Relaxed surfaces of Ta2C (Pbcn)

Miller indices refer to the conventional cell with roughly a = 4.9 Å, b = 6.2 Å, c = 5.4 Å. A slab's termination, or an adsorbate's site, needn't be the most stable one. Unless it was free, the lattice is the bulk crystal's, which may come from another functional.

A (112) slab (20 C and 40 Ta atoms), relaxed in r2SCAN:
60
Lattice="7.9491 0 0 1.8803 9.4165 0 0 0 25.8605" pbc="T T F"
Ta 7.703 7.021 7.628
Ta 1.344 4.549 8.123
C 1.857 6.583 8.095
C 5.818 6.436 8.197
Ta 4.07 3.163 8.292
Ta 5.711 0.572 8.54
C 2.062 2.595 8.681
C 6.115 2.63 8.665
Ta 2.076 8.581 8.799
Ta 3.818 6.031 8.927
Ta 6.608 4.704 9.137
Ta 8.085 2.146 9.547
Ta 2.896 0.909 9.712
Ta 6.258 7.612 10.011
Ta 9.003 6.332 10.279
C 0.92 0.335 10.437
C 4.882 0.311 10.442
Ta 2.682 3.714 10.684
Ta 5.338 2.435 10.855
C 3.084 5.805 10.964
C 7.007 5.805 10.981
Ta 8.721 9.157 11.208
Ta 3.601 7.919 11.302
Ta 5.082 5.325 11.787
Ta 7.813 3.989 11.882
Ta 1.318 1.386 12.291
Ta 4.116 0.146 12.456
C 1.882 3.523 12.657
C 5.85 3.514 12.685
Ta 7.545 6.854 12.871
Ta 2.284 5.644 12.989
C 3.979 8.984 13.176
C 7.948 8.975 13.204
Ta 3.833 2.935 13.404
Ta 6.631 1.696 13.569
Ta 2.017 8.509 13.979
Ta 4.748 7.173 14.073
Ta 6.228 4.579 14.559
Ta 1.109 3.341 14.653
C 2.822 6.693 14.88
C 6.746 6.693 14.897
Ta 2.611 0.646 15.006
Ta 7.147 8.783 15.177
C 7.029 2.746 15.424
C 3.067 2.77 15.418
Ta 8.776 6.166 15.581
Ta 3.571 4.886 15.849
Ta 5.054 2.173 16.149
Ta 7.813 0.936 16.314
Ta 3.221 7.794 16.723
Ta 6.011 6.467 16.934
Ta 7.753 3.917 17.061
C 1.834 0.452 17.196
C 5.887 0.487 17.18
Ta 2.238 2.509 17.321
Ta 5.76 9.335 17.568
C 4.012 6.062 17.664
Ta 8.485 7.949 17.738
C 7.972 5.915 17.766
Ta 2.127 5.477 18.232

A (121) slab (20 C and 40 Ta atoms), relaxed in r2SCAN with the first 24 atoms held:
60
Lattice="7.2896 0 0 -0.6717 9.5788 0 0 0 25.8007" pbc="T T F"
Ta 2.486 0 10.841
Ta 0.541 2.465 10.847
Ta 5.84 4.827 10.808
Ta 3.805 7.218 10.879
C 3.968 9.38 11.002
C 5.959 7.028 11.052
Ta 4.758 2.002 11.246
Ta 2.768 4.363 11.208
Ta 0.823 6.828 11.214
Ta 6.122 9.19 11.176
C 0.995 0.863 12.236
C 6.294 3.215 12.186
Ta 2.531 2.077 13.177
Ta 0.496 4.467 13.247
Ta 5.795 6.829 13.209
Ta 3.85 9.294 13.215
C 2.65 4.278 13.42
C 0.659 6.629 13.37
Ta 2.813 6.44 13.544
Ta 6.749 1.613 13.576
Ta 4.803 4.078 13.582
Ta 0.778 8.83 13.614
C 2.985 0.465 14.555
C 4.304 7.692 14.605
C 0.387 6.45 7.833
C 5.653 8.865 7.851
C 0.654 2.556 8.446
C 2.673 0.165 8.48
Ta 0.573 0.451 8.499
Ta 1.949 7.535 8.499
Ta 3.844 5.122 8.551
Ta 5.828 2.756 8.661
Ta 5.972 7.073 8.739
Ta 4.761 0.05 8.877
Ta 2.767 2.346 8.902
Ta 0.807 4.726 8.878
C 2.339 5.927 9.807
C 4.272 3.597 9.888
Ta 4.48 1.719 15.589
Ta 2.464 4.094 15.579
Ta 0.536 6.552 15.574
Ta 5.835 8.897 15.567
C 4.627 3.879 15.749
C 6.628 1.524 15.784
Ta 6.783 3.682 15.913
Ta 2.766 8.439 15.938
Ta 1.501 1.3 15.951
Ta 4.747 6.072 15.982
C 6.312 7.287 16.95
C 0.983 4.953 16.988
Ta 6.505 1.338 17.899
Ta 4.396 3.791 17.877
Ta 2.505 6.224 17.875
Ta 0.538 8.586 17.914
Ta 3.461 0.933 18.173
Ta 1.557 3.286 18.206
Ta 6.749 5.694 18.205
Ta 4.777 8.192 18.176
C 1.323 1.146 18.288
C 2.654 8.366 18.313

A (211) slab (20 C and 40 Ta atoms), relaxed in r2SCAN:
60
Lattice="8.2513 0 0 -1.2181 9.5248 0 0 0 25.2946" pbc="T T F"
Ta 0.546 2.853 7.768
C -0.115 4.837 7.766
Ta 7.369 6.845 8.005
Ta 5.45 1.769 8.14
C 0.115 8.698 8.166
Ta 4.476 5.927 8.485
Ta 2.512 0.797 8.579
C 5.49 7.748 8.574
Ta 7.828 0.018 9.049
Ta 1.506 5.242 9.047
C 7.296 2.204 9.084
Ta 6.77 4.291 9.364
Ta 3.748 8.688 9.542
C 4.396 1.283 9.755
Ta 3.761 3.405 9.812
Ta 0.809 7.805 10.087
C 4.965 5.171 10.324
Ta 0.863 2.513 10.436
Ta 6.137 6.992 10.665
C 2.063 4.294 10.887
Ta 6.186 1.696 10.967
Ta 3.218 6.12 11.232
C 2.588 8.234 11.314
Ta 3.282 0.81 11.504
Ta 0.221 5.228 11.67
C -0.298 7.334 11.873
Ta -0.913 9.453 11.949
Ta 5.575 4.305 12.195
C 1.445 1.711 12.391
Ta 4.443 8.559 12.501
Ta 2.591 3.498 12.794
C 6.806 0.821 12.904
Ta 1.458 7.752 13.099
Ta -0.306 2.604 13.345
C 7.331 4.723 13.422
Ta 6.812 6.829 13.625
Ta 4.97 1.722 13.79
C 4.445 3.823 13.981
Ta 3.815 5.937 14.062
Ta 2.065 0.837 14.327
C 4.97 7.763 14.408
Ta 0.897 5.065 14.63
Ta 7.389 0.019 14.859
C 2.068 6.887 14.97
Ta 6.224 4.252 15.207
C 3.855 1.249 15.539
Ta 3.272 8.653 15.482
Ta 3.285 3.369 15.753
Ta 0.263 7.767 15.931
C 0.955 0.329 16.211
Ta 0.423 2.514 16.245
Ta 5.527 6.815 16.247
Ta 5.74 1.735 16.715
C 1.544 4.31 16.72
Ta 2.558 6.13 16.809
C 6.918 3.36 17.129
Ta 2.801 0.763 17.154
Ta -0.336 5.212 17.29
C 7.148 7.221 17.528
Ta 6.487 9.204 17.526

A (221) slab (24 C and 48 Ta atoms), relaxed in r2SCAN:
72
Lattice="7.9491 0 0 -3.0344 11.4447 0 0 0 24.6938" pbc="T T F"
Ta 5.892 2.491 7.645
C 5.148 4.537 7.613
C 3.858 1.688 7.699
Ta -0.747 5.443 7.669
Ta 0.339 8.308 7.704
Ta 1.567 11.11 7.674
C 1.165 4.632 7.843
C -0.119 1.634 7.865
Ta 1.898 0.916 8.209
Ta 3.193 3.729 8.153
Ta 4.49 6.473 8.239
Ta -2.217 9.332 8.187
Ta 0.438 3.194 9.215
Ta 1.761 6.089 9.24
Ta 2.904 8.925 9.213
Ta 7.147 0.302 9.306
C 4.92 8.081 9.627
C -1.868 10.886 9.577
C 0.929 8.078 9.687
C 2.082 10.915 9.655
Ta 5.691 4.315 9.924
Ta -1.061 7.164 9.923
Ta 4.377 1.498 9.954
Ta 0.129 10.067 10.02
Ta 1.673 0.99 11.111
Ta 2.896 3.847 11.056
Ta 4.139 6.735 11.137
Ta 5.302 9.573 11.156
C 0.927 2.995 11.423
C 2.125 5.838 11.397
C 6.1 5.832 11.433
C 4.906 2.998 11.455
Ta 6.87 2.091 11.7
Ta 2.64 10.697 11.735
Ta 0.169 4.978 11.77
Ta 1.34 7.84 11.754
Ta -1.34 7.372 12.94
Ta -0.169 10.234 12.924
Ta 4.114 1.677 12.994
Ta 5.309 4.516 12.959
C 6.077 0.77 13.239
C 2.108 0.772 13.271
C -2.125 9.375 13.297
C 1.849 9.381 13.261
Ta 2.647 5.64 13.538
Ta 1.361 2.777 13.583
Ta 3.81 8.477 13.556
Ta -2.896 11.365 13.638
Ta 6.607 2.27 14.74
Ta -0.129 5.146 14.674
Ta 1.061 8.048 14.77
Ta 2.258 10.897 14.77
C 5.867 4.298 15.038
C -0.929 7.135 15.007
C 1.868 4.326 15.116
C 3.029 7.132 15.067
Ta 3.836 3.466 15.387
Ta 2.597 0.574 15.479
Ta 5.045 6.287 15.481
Ta -1.761 9.123 15.454
Ta 7.791 0.039 16.541
Ta 1.137 2.852 16.484
Ta 2.217 5.88 16.507
Ta 3.459 8.739 16.455
C 3.153 2.134 16.829
C -1.165 10.58 16.85
Ta 5.091 1.277 17.049
C 7.125 2.08 16.995
Ta 6.382 4.102 17.02
Ta -0.339 6.905 16.99
Ta 0.747 9.769 17.025
C 2.801 10.676 17.081

A (122) slab (24 C and 48 Ta atoms), relaxed in r2SCAN with the first 28 atoms held:
72
Lattice="8.2513 0 0 3.5166 10.6364 0 0 0 26.1792" pbc="T T F"
Ta 0.913 1.954 11.193
Ta 6.797 7.334 11.218
C 4.963 8.573 11.349
C 4.438 0.579 11.389
Ta 5.584 4.464 11.55
Ta 11.468 9.844 11.576
Ta 6.184 1.637 12.13
Ta 3.817 6.893 12.104
C 7.33 5.522 12.291
C 10.322 8.165 12.331
Ta 2.604 4.147 12.487
Ta 8.488 9.404 12.462
Ta 3.28 1.233 13.102
Ta 9.164 6.489 13.077
C 1.446 2.472 13.233
C 4.438 5.114 13.273
Ta 5.584 9 13.434
Ta 7.951 3.743 13.46
Ta 0.3 0.792 13.988
Ta 6.184 6.172 14.014
C 6.805 2.064 14.215
C 7.33 10.058 14.175
Ta 4.971 3.303 14.346
Ta 10.855 8.683 14.372
Ta 5.648 0.388 14.961
Ta 3.28 5.768 14.987
C 9.697 7.007 15.117
C 4.438 9.65 15.157
C 8.355 10.065 7.613
Ta 10.077 8.914 7.663
C 8.115 2.123 7.845
Ta 9.16 6.085 7.911
Ta 3.242 0.632 7.962
Ta 1.408 3.238 8.426
C 2.627 7.064 8.437
Ta 7.263 8.426 8.442
C 5.503 9.707 8.428
Ta 0.207 0.304 8.732
Ta 6.117 5.727 8.903
Ta 6.77 2.789 9.327
C 4.949 4.046 9.344
Ta 4.402 8.053 9.283
C 7.956 6.655 9.517
Ta 3.216 5.305 9.661
Ta 9.079 10.55 9.683
Ta 3.852 2.369 10.155
Ta 9.684 7.714 10.3
C 7.3 0.989 10.386
C 2.096 3.625 10.445
Ta 8.476 4.83 10.563
Ta 6.124 10.24 10.61
Ta 2.092 2.905 15.265
Ta 7.951 8.257 15.274
Ta 2.656 0.066 15.848
Ta 8.564 5.305 15.881
C 3.818 3.934 16.089
C 6.82 6.593 16.129
Ta 7.355 2.566 16.295
Ta 4.988 7.842 16.276
Ta 5.639 4.902 16.681
Ta 11.545 10.337 16.883
C 6.233 0.902 17.135
C 9.12 3.554 17.124
Ta 4.448 2.108 17.164
Ta 10.389 7.48 17.172
Ta 2.566 4.559 17.649
Ta 8.532 9.846 17.605
Ta 1.628 1.687 17.887
Ta 7.536 7.301 17.979
C 3.757 8.588 17.96
C 3.361 0.458 18.068
Ta 5.631 9.393 18.505

A (131) slab (24 C and 48 Ta atoms), relaxed in r2SCAN with the first 31 atoms held:
72
Lattice="7.2896 0 0 2.6373 12.5544 0 0 0 26.2705" pbc="T T F"
C 2.65 0.414 11.064
C 7.613 6.692 11.064
Ta 4.803 0.188 11.185
Ta 5.795 2.96 11.337
C 0.659 2.733 11.458
C 5.623 9.01 11.458
Ta 2.813 2.514 11.593
Ta 3.85 5.379 11.808
Ta 8.067 4.848 12.113
Ta 1.86 7.706 12.216
Ta 6.077 7.175 12.521
Ta 7.114 10.04 12.736
C 4.304 3.544 12.871
C 9.268 9.821 12.871
Ta 4.132 9.595 12.992
Ta 5.124 12.367 13.144
C 2.314 5.863 13.265
C 7.277 12.14 13.265
Ta 9.431 11.921 13.4
Ta 0.541 2.232 13.615
Ta 4.758 1.701 13.92
Ta 5.84 4.558 14.023
Ta 2.768 4.027 14.328
Ta 3.805 6.893 14.543
C 0.995 0.397 14.678
C 5.959 6.674 14.678
Ta 8.112 6.447 14.799
Ta 9.104 9.219 14.951
C 6.294 2.715 15.072
C 3.968 8.993 15.072
Ta 6.122 8.774 15.207
C 4.25 1.291 8.194
Ta 3.083 11.503 8.308
Ta 7.25 11.647 8.524
Ta 6.225 1.499 8.698
Ta 2.37 0.969 8.937
Ta 3.997 3.537 9.116
C 6.132 3.605 9.072
C 3.627 9.833 9.324
Ta 0.919 3.418 9.469
C 4.001 5.812 9.497
Ta 1.92 6.001 9.698
C 8.925 12.111 9.674
Ta 6.084 5.601 9.868
Ta 7.136 8.494 10.067
Ta 4.123 7.971 10.256
Ta 5.221 10.864 10.348
Ta 9.314 10.251 10.694
Ta 0.463 0.606 11.004
Ta 7.172 11.646 15.403
Ta 4.072 11.101 15.734
Ta 2.537 1.425 15.82
Ta 6.752 0.876 16.123
Ta 7.757 3.8 16.404
C 2.648 3.574 16.518
C 7.612 9.836 16.502
Ta 4.824 3.303 16.631
Ta 5.799 6.063 16.713
C 5.642 12.121 16.849
Ta 2.779 5.666 16.939
C 7.918 5.885 17.051
Ta 3.981 8.458 17.23
Ta 7.968 7.999 17.48
Ta 9.17 10.805 17.667
Ta 6.079 10.35 17.863
Ta 4.537 0.527 18.075
Ta 1.511 0.228 18.258
C 2.33 8.822 18.318
C 6.663 0.311 18.44
Ta 2.612 2.826 18.481
Ta 6.733 2.369 18.694
C 4.665 2.572 18.693
